Relaxed surfaces of CaSn2As2 (R-3m)

Miller indices refer to the conventional cell with roughly a = 4.1 Å, c = 25.9 Å. A slab's termination, or an adsorbate's site, needn't be the most stable one. Unless it was free, the lattice is the bulk crystal's, which may come from another functional.

A (01-12) slab (10 As, 5 Ca and 10 Sn atoms), relaxed in r2SCAN+rVV10:
25
Lattice="4.1562 0 0 0 8.9943 0 0 0 31.8122" pbc="T T F"
Sn 0 1.851 7.786
As 2.078 0.161 8.371
Ca 0 7.114 9.099
As 2.078 5.082 9.624
Sn 0 3.507 10.35
Sn 2.078 0.842 11.021
As 0 8.196 11.836
Ca 2.078 6.094 12.429
As 0 4.003 13.087
Sn 2.078 2.364 13.886
Sn 0 8.871 14.478
As 2.078 7.206 15.263
Ca 0 5.153 15.906
As 2.078 3.101 16.549
Sn 0 1.435 17.335
Sn 2.078 7.943 17.926
As 0 6.304 18.725
Ca 2.078 4.212 19.383
As 0 2.111 19.976
Sn 2.078 0.471 20.791
Sn 0 6.799 21.462
As 2.078 5.224 22.188
Ca 0 3.193 22.713
As 2.078 1.152 23.441
Sn 0 8.455 24.026

A (0001) slab (4 As, 2 Ca and 4 Sn atoms), relaxed in r2SCAN+rVV10:
10
Lattice="4.1562 0 0 -2.0781 3.5993 0 0 0 30.0924" pbc="T T F"
Sn 0 0 7.473
As 2.078 1.2 8.91
Ca 0 2.4 10.716
As 0 0 12.532
Sn 2.078 1.2 13.921
Sn 0 2.4 16.171
As 0 0 17.561
Ca 2.078 1.2 19.376
As 0 2.4 21.183
Sn 0 0 22.619

A (0 2 -2 13) slab (16 As, 8 Ca and 16 Sn atoms), relaxed in r2SCAN+rVV10:
40
Lattice="4.1562 0 0 2.0781 23.3201 0 0 0 25.1008" pbc="T T F"
Sn 4.156 4.223 7.423
As 2.078 6.006 7.574
Ca 4.156 7.958 7.958
As 2.078 10.155 8.24
Sn 4.156 11.914 8.519
Sn 2.078 14.707 8.819
As 4.156 16.448 8.997
Ca 2.078 18.442 9.424
As 4.156 20.571 9.722
Sn 2.078 22.343 9.663
Sn 2.078 1.724 10.003
As 4.156 3.52 10.182
Ca 2.078 5.597 10.477
Sn 2.078 9.607 10.914
As 4.156 7.788 10.955
Sn 4.156 12.165 11.523
As 2.078 13.924 11.533
Ca 4.156 16.073 11.937
As 2.078 18.21 12.409
Sn 4.156 19.998 12.41
As 2.078 1.122 12.692
Sn 2.078 22.655 12.691
Ca 4.156 3.26 13.163
As 2.078 5.409 13.568
Sn 4.156 7.168 13.577
As 4.156 11.544 14.146
Sn 2.078 9.726 14.187
Ca 2.078 13.735 14.624
As 4.156 15.812 14.919
Sn 2.078 17.608 15.098
Sn 4.156 20.309 15.438
As 2.078 22.082 15.379
Ca 2.078 0.89 15.677
As 4.156 2.885 16.104
Sn 2.078 4.626 16.282
Sn 4.156 7.418 16.582
As 2.078 9.178 16.861
Ca 4.156 11.374 17.143
As 2.078 13.327 17.527
Sn 4.156 15.11 17.678

A (0 1 -1 11) slab (12 As, 6 Ca and 12 Sn atoms), relaxed in r2SCAN+rVV10:
30
Lattice="4.1562 0 0 2.0781 15.7897 0 0 0 27.618" pbc="T T F"
Sn 4.156 2.985 7.539
As 2.078 4.682 8.13
Ca 4.156 6.48 8.957
Sn 4.156 15.706 9.462
As 2.078 8.557 9.737
As 4.156 1.654 10.048
Sn 4.156 10.221 10.338
Ca 2.078 3.597 10.842
Sn 2.078 12.843 11.325
As 4.156 5.634 11.85
As 4.156 14.554 11.978
Sn 2.078 7.416 12.215
Ca 4.156 0.718 12.846
Sn 4.156 9.824 13.344
As 2.078 2.723 13.835
As 2.078 11.553 13.783
Sn 4.156 4.453 14.274
Ca 4.156 13.558 14.772
Sn 2.078 6.86 15.403
As 2.078 15.512 15.64
As 4.156 8.642 15.768
Sn 2.078 1.433 16.293
Ca 2.078 10.679 16.776
Sn 4.156 4.056 17.28
As 4.156 12.623 17.57
As 2.078 5.719 17.881
Sn 2.078 14.36 18.156
Ca 4.156 7.797 18.661
As 2.078 9.595 19.488
Sn 4.156 11.291 20.079

A (01-15) slab (10 As, 5 Ca and 10 Sn atoms), relaxed in r2SCAN+rVV10:
25
Lattice="4.1562 0 0 2.0781 10.5416 0 0 0 27.1607" pbc="T T F"
As 4.156 0.258 7.665
Sn 2.078 6.233 7.72
Sn 4.156 9.039 7.742
Ca 2.078 2.279 7.79
As 4.156 4.455 7.762
Sn 4.156 4.228 10.476
Ca 4.156 0.248 10.597
As 4.156 8.633 10.57
Sn 2.078 6.859 10.73
As 2.078 2.425 10.758
Sn 2.078 2.257 13.473
As 2.078 6.605 13.464
Ca 4.156 8.794 13.58
As 4.156 0.441 13.697
Sn 4.156 4.789 13.688
Sn 4.156 0.187 16.431
As 4.156 4.621 16.402
Ca 2.078 6.797 16.564
As 4.156 8.954 16.591
Sn 2.078 2.817 16.684
Sn 4.156 0.813 19.44
As 2.078 2.591 19.398
Ca 4.156 4.767 19.371
Sn 4.156 8.548 19.418
As 2.078 6.788 19.496

A (01-18) slab (12 As, 6 Ca and 12 Sn atoms), relaxed in r2SCAN+rVV10:
30
Lattice="4.1562 0 0 0 12.9331 0 0 0 28.6183" pbc="T T F"
Sn 0 3.665 7.534
As 2.078 5.432 7.816
Ca 0 7.361 8.361
As 2.078 9.527 8.844
Sn 0 11.268 9.143
Sn 2.078 1.014 9.881
As 0 2.787 10.25
Ca 2.078 4.833 10.679
As 0 6.934 11.327
Sn 2.078 8.74 11.447
Sn 0 11.256 12.248
As 2.078 0.111 12.51
Ca 0 2.22 13.125
As 2.078 4.328 13.768
Sn 0 6.154 13.935
Sn 2.078 8.605 14.684
As 0 10.43 14.851
Ca 2.078 12.538 15.494
As 0 1.715 16.109
Sn 2.078 3.502 16.37
Sn 0 6.018 17.171
As 2.078 7.824 17.291
Ca 0 9.925 17.939
As 2.078 11.972 18.369
Sn 0 0.811 18.737
Sn 2.078 3.49 19.475
As 0 5.231 19.775
Ca 2.078 7.398 20.258
As 0 9.327 20.802
Sn 2.078 11.093 21.084

A (21-31) slab (16 As, 8 Ca and 16 Sn atoms), relaxed in r2SCAN+rVV10:
40
Lattice="8.9943 0 0 -2.8808 10.6121 0 0 0 26.6759" pbc="T T F"
Sn 1.907 5.151 7.65
As 1.087 2.669 8.039
Ca -0.02 0.098 8.8
As 5.021 7.991 9.091
Sn 1.082 9.1 9.148
As 0.253 6.518 9.436
Sn 4.077 5.66 9.871
Ca -0.783 3.781 9.982
Sn 2.75 2.375 10.119
As 6.979 1.165 10.512
As -0.768 10.305 10.795
Sn 3.511 9.217 10.911
Ca -1.922 7.593 11.195
As 5.922 4.881 11.734
Sn 1.728 6.107 11.65
As 1.182 3.509 12.159
Sn 5.223 2.245 12.256
Ca 0.002 0.825 12.686
Sn 0.848 10.027 12.965
As 4.949 8.678 13.18
As 0.204 7.371 13.496
Sn 4.305 6.021 13.71
Ca -0.963 4.611 13.99
Sn 2.811 3.191 14.42
As 6.852 1.927 14.517
As 2.112 0.556 14.942
Sn 3.426 9.942 15.026
Ca -1.919 8.456 15.481
Sn 1.642 6.832 15.765
As 5.921 5.744 15.881
As 1.055 4.272 16.164
Sn 5.284 3.061 16.557
Ca -0.177 1.655 16.694
Sn 1.076 10.388 16.805
As 4.9 9.53 17.24
Sn 4.071 6.949 17.528
As 0.133 8.058 17.585
Ca -0.94 5.339 17.876
As 6.947 2.767 18.637
Sn 6.127 0.285 19.026

A (1 2 -3 14) slab (20 As, 10 Ca and 20 Sn atoms), relaxed in r2SCAN+rVV10:
50
Lattice="10.9961 0 0 0 10.7445 0 0 0 25.6836" pbc="T T F"
As 0.018 8.304 7.479
Sn 10.025 1.953 7.885
Ca 9.32 6.01 8.071
As 7.868 3.443 8.297
Sn 8.985 9.7 8.284
As 7.065 7.705 8.638
Sn 6.236 1.308 8.864
Ca 5.531 5.058 9.063
As 3.918 2.657 9.406
Sn 4.795 8.95 9.368
As 3.196 6.82 9.715
Sn 2.388 0.477 9.89
Sn 0.82 8.254 10.022
Ca 1.697 4.3 10.252
As 10.992 1.794 10.476
As 10.278 6.035 10.854
Ca 8.652 3.482 11.156
Sn 7.878 7.433 11.239
Sn 9.466 10.387 11.174
As 7.078 0.939 11.547
As 6.305 5.276 11.923
Ca 4.725 2.675 12.25
Sn 5.47 9.577 12.24
Sn 3.931 6.65 12.382
As 3.095 0.158 12.58
As 2.403 4.45 13.104
Sn 1.567 8.703 13.302
Ca 0.773 1.934 13.434
Sn 0.028 5.776 13.444
As 10.189 10.077 13.76
As 9.416 3.67 14.136
Sn 8.616 7.92 14.445
Ca 7.842 1.126 14.528
Sn 7.028 4.966 14.509
As 6.216 9.318 14.83
As 5.502 2.814 15.208
Ca 3.801 0.308 15.432
Sn 4.678 7.099 15.661
Sn 3.11 4.131 15.794
As 2.302 8.533 15.968
As 1.58 1.952 16.278
Sn 0.704 6.403 16.315
Ca 10.963 10.295 16.621
Sn 10.259 3.3 16.82
As 9.43 7.648 17.046
As 8.627 1.166 17.386
Sn 7.509 5.653 17.4
Ca 7.174 9.343 17.613
Sn 6.469 2.655 17.798
As 5.48 7.049 18.205
